Relaxed surfaces of V2SiC (P63/mmc)

Miller indices refer to the conventional cell with roughly a = 3.0 Å, c = 12.0 Å. A slab's termination, or an adsorbate's site, needn't be the most stable one. Unless it was free, the lattice is the bulk crystal's, which may come from another functional.

A (0001) slab with Si beyond the crystal's formula (2 C, 3 Si and 4 V atoms), relaxed in r2SCAN:
9
Lattice="2.9473 0 0 -1.4736 2.5524 0 0 0 26.4437" pbc="T T F"
Si 1.474 0.851 7.069
V 0 1.702 9.141
C 0 0 10.22
V 1.474 0.851 11.345
Si 0 1.702 13.222
V 1.474 0.851 15.099
C 0 0 16.224
V 0 1.702 17.302
Si 1.474 0.851 19.375

A (0001) slab (4 C, 4 Si and 8 V atoms), relaxed in r2SCAN:
16
Lattice="2.9473 0 0 0 5.1049 0 0 0 26.4437" pbc="T T F"
Si 1.474 4.317 7.313
V 1.474 0.853 9.145
V 0 3.367 9.142
C 1.474 2.552 10.235
C 0 5.093 10.191
V 0 1.696 11.342
V 1.474 4.25 11.344
Si 1.474 0.844 13.222
Si 0 3.397 13.222
V 0 1.698 15.1
V 1.474 4.248 15.102
C 0 5.104 16.209
C 1.474 2.541 16.253
V 1.474 0.815 17.302
V 0 3.405 17.298
Si 0 1.764 19.131
